Relaxed structures from a DFT study of C on N's site in InAl7N8 (Cm)

They can include metastable forms and reference structures, such as a clean host or a free molecule. Learned potentials proposed many of the starting structures, and made any amorphous part.

A periodic cell (Al28CIn4N31, net moment 1 μB), relaxed in DD-RSH-CAM:
64
Lattice="-5.0701 6.3149 5.4776 5.0701 6.3149 -5.4776 -5.1002 6.3149 -5.4806" pbc="T T T"
Al -0.058 10.949 -8.221
N -0.745 9.42 -7.437
Al -2.585 12.632 -7.374
Al -2.628 9.467 -7.31
C -0.533 12.631 -7.251
Al -2.629 15.796 -7.31
N -2.986 6.317 -5.471
Al -5.115 9.491 -5.45
N -3.162 9.482 -5.457
In -0.012 9.494 -5.487
N 2.098 9.484 -5.476
N -2.955 12.632 -5.513
Al -5.116 15.773 -5.45
N -3.163 15.781 -5.457
In -5.095 6.317 -5.448
Al -0.042 6.316 -5.441
N 1.917 6.317 -5.45
N -0.677 7.792 -4.481
Al -2.554 7.895 -4.532
Al 2.531 7.909 -4.537
N -5.764 8.034 -4.488
N -5.739 10.954 -4.472
Al -2.536 11.06 -4.529
Al -2.535 14.204 -4.529
N -5.739 14.31 -4.473
N -5.764 17.23 -4.489
N -0.665 11.155 -4.426
N -3.195 4.712 -2.72
N 1.873 4.739 -2.735
Al -0.044 4.751 -2.74
N -3.195 7.921 -2.72
Al -0.044 7.882 -2.74
N 1.873 7.894 -2.735
Al -5.128 7.999 -2.743
N -3.185 11.045 -2.718
Al -5.101 11.059 -2.728
Al -0.02 11.068 -2.697
Al -5.101 14.204 -2.729
N -3.185 14.218 -2.718
N -0.731 6.317 -1.972
N -5.816 9.528 -1.959
N -0.71 12.631 -1.929
Al -2.507 3.154 -1.826
N -0.588 3.169 -1.812
Al -2.637 6.317 -1.82
Al -2.508 9.479 -1.826
N -0.589 9.464 -1.812
Al -7.59 12.632 -1.824
N -5.669 12.632 -1.814
Al -2.598 12.631 -1.823
In 0.012 6.316 -0.024
In -5.082 9.455 -0.01
N -2.972 9.464 0.002
Al -5.043 6.316 0.128
N -3.102 6.316 0.061
Al -2.54 11.04 0.941
Al -7.624 11.053 0.946
Al -2.52 4.732 0.968
Al -2.52 7.901 0.967
N -5.747 11.156 0.997
N -5.735 7.793 1.051
N -3.177 4.757 2.773
Al -5.09 7.88 2.781
N -3.176 7.876 2.772

A periodic cell (Al28CIn4N31, charge -1), relaxed in DD-RSH-CAM:
64
Lattice="-5.0701 6.3149 5.4776 5.0701 6.3149 -5.4776 -5.1002 6.3149 -5.4806" pbc="T T T"
Al -0.031 11.018 -8.213
N -0.736 9.44 -7.449
Al -2.62 9.482 -7.313
Al -2.502 12.633 -7.302
C -0.554 12.632 -7.292
Al -2.62 15.781 -7.312
N -2.984 6.316 -5.467
N -3.162 9.483 -5.458
In -0.017 9.505 -5.497
N 2.094 9.483 -5.472
N -3.022 12.631 -5.456
N -3.161 15.78 -5.457
In -5.098 6.317 -5.445
Al -0.033 6.316 -5.446
N 1.921 6.317 -5.448
Al -5.117 9.487 -5.448
Al -0.032 12.631 -5.422
Al -5.116 15.777 -5.447
N -0.662 7.794 -4.49
Al -2.537 7.902 -4.531
Al 2.533 7.906 -4.518
N -5.759 8.034 -4.493
N -5.748 10.95 -4.47
Al -2.55 11.067 -4.521
Al -2.549 14.195 -4.522
N -5.747 14.314 -4.471
N -5.759 17.23 -4.493
N -0.675 11.156 -4.427
N -3.161 4.683 -2.737
N 1.866 4.743 -2.721
Al -0.041 4.759 -2.736
Al -5.102 7.93 -2.736
N -3.161 7.949 -2.738
Al -0.042 7.875 -2.737
N 1.866 7.892 -2.722
Al -5.102 11.047 -2.729
N -3.186 11.044 -2.706
Al -0.018 11.07 -2.704
Al -5.101 14.217 -2.73
N -3.185 14.218 -2.706
N -0.758 6.317 -1.978
N -5.805 9.509 -1.971
N -0.708 12.631 -1.931
Al -2.498 3.154 -1.825
N -0.582 3.162 -1.811
Al -2.687 6.316 -1.834
Al -2.498 9.478 -1.825
N -0.582 9.471 -1.81
Al -7.59 12.632 -1.82
N -5.669 12.632 -1.82
Al -2.597 12.631 -1.819
In -0.019 6.316 -0.034
In -5.086 9.443 -0.02
N -2.976 9.466 0.006
N -3.122 6.317 0.062
Al -7.608 11.046 0.947
Al -2.526 4.738 0.962
Al -2.525 7.897 0.961
Al -2.537 11.043 0.961
N -5.732 11.154 0.988
N -5.744 7.792 1.05
N -3.172 4.756 2.773
Al -5.088 7.878 2.774
N -3.172 7.877 2.772

A periodic cell (Al28CIn4N31, charge +3, net moment 2 μB), relaxed in DD-RSH-CAM:
64
Lattice="-5.0701 6.3149 5.4776 5.0701 6.3149 -5.4776 -5.1002 6.3149 -5.4806" pbc="T T T"
Al 0.04 10.843 -8.306
N -0.735 9.436 -7.419
Al -2.573 12.63 -7.332
C -0.358 12.63 -7.295
Al -2.615 9.518 -7.238
Al -2.615 15.742 -7.238
N -2.958 6.315 -5.467
Al -5.083 9.466 -5.473
In 0.017 9.516 -5.467
N 2.119 9.47 -5.454
In -5.06 12.63 -5.492
Al -5.083 15.793 -5.472
In -5.059 6.315 -5.441
Al -0.016 6.315 -5.427
N 1.93 6.315 -5.445
N -3.17 9.471 -5.445
N -2.831 12.63 -5.438
N -3.17 15.789 -5.445
Al -0.709 12.63 -5.17
Al -2.486 7.906 -4.581
N -0.623 7.796 -4.476
Al 2.533 7.844 -4.531
N -5.769 8.034 -4.496
N -5.768 17.225 -4.495
N -5.65 10.951 -4.434
Al -2.618 10.955 -4.423
N -5.65 14.308 -4.433
Al -2.618 14.304 -4.423
N -0.761 11.058 -4.335
N -3.142 4.647 -2.806
N -3.142 7.983 -2.806
Al -5.031 8.101 -2.829
Al -0.035 4.751 -2.725
N 1.909 4.766 -2.702
Al -0.035 7.879 -2.725
N 1.909 7.864 -2.702
Al -0.011 11.052 -2.659
N -3.184 11.031 -2.638
Al -5.06 11.074 -2.642
Al -5.06 14.186 -2.642
N -3.184 14.228 -2.638
Al -2.671 6.315 -2.099
N -0.779 6.315 -1.924
N -5.805 9.509 -1.942
N -0.675 12.63 -1.919
Al -2.456 3.159 -1.808
N -0.555 3.18 -1.79
Al -2.456 9.471 -1.808
N -0.555 9.45 -1.79
Al -7.563 12.63 -1.805
N -5.664 12.63 -1.788
Al -2.564 12.63 -1.793
N -4.364 6.315 -0.978
In -5.053 9.428 0.011
N -2.951 9.475 0.024
Al -7.556 11.039 0.896
Al -2.537 11.1 0.947
N -5.693 11.149 1.002
N -5.831 7.887 1.142
Al -2.322 4.338 1.225
Al -2.322 8.292 1.225
N -3.153 4.733 2.795
Al -5.082 7.893 2.819
N -3.153 7.897 2.795

A periodic cell (Al28CIn4N31, charge +5), relaxed in r2SCAN:
64
Lattice="-5.0701 6.3149 5.4776 5.0701 6.3149 -5.4776 -5.1002 6.3149 -5.4806" pbc="T T T"
Al 0.146 10.68 -8.38
N -0.724 9.446 -7.392
Al -2.81 12.63 -7.359
C -0.748 12.63 -7.334
Al -2.61 9.502 -7.237
Al -2.61 15.757 -7.237
In -5.042 6.315 -5.467
N -2.949 6.315 -5.454
Al -5.08 9.455 -5.48
In 0.051 9.491 -5.452
Al -5.08 15.804 -5.48
Al 0.007 6.315 -5.409
N 1.948 6.315 -5.433
N -3.172 9.454 -5.437
N 2.15 9.48 -5.449
In -5.081 12.63 -5.439
N -2.812 12.63 -5.434
N -3.173 15.806 -5.438
Al -0.865 12.629 -5.07
Al -2.469 7.906 -4.607
N -0.623 7.79 -4.464
Al 2.541 7.848 -4.514
N -5.754 8.008 -4.473
N -5.754 17.251 -4.473
N -5.628 10.927 -4.411
Al -2.632 10.916 -4.408
N -5.628 14.332 -4.411
Al -2.632 14.344 -4.407
N -0.745 11.034 -4.338
Al -4.924 8.264 -2.902
N -3.104 4.668 -2.761
N -3.104 7.962 -2.761
Al -0.005 4.703 -2.735
N 1.894 4.721 -2.709
Al -0.005 7.927 -2.735
N 1.894 7.908 -2.709
Al 0.009 11.056 -2.653
N -3.183 11.021 -2.626
Al -5.057 11.091 -2.613
Al -5.057 14.168 -2.613
N -3.183 14.239 -2.626
Al -2.455 6.315 -2.257
N -0.648 6.315 -1.929
N -5.794 9.499 -1.915
N -0.676 12.63 -1.935
Al -2.422 3.138 -1.783
N -0.542 3.167 -1.783
Al -2.422 9.492 -1.783
N -0.542 9.462 -1.783
Al -7.556 12.63 -1.795
N -5.659 12.63 -1.761
Al -2.558 12.63 -1.783
N -4.779 6.315 -1.289
In -5.019 9.454 0.026
N -2.921 9.464 0.029
Al -7.539 11.038 0.871
Al -2.529 11.096 0.963
N -5.693 11.154 1.014
N -5.815 7.911 1.139
Al -2.321 4.368 1.233
Al -2.321 8.262 1.233
N -3.145 4.748 2.81
Al -5.061 7.888 2.825
N -3.146 7.882 2.81
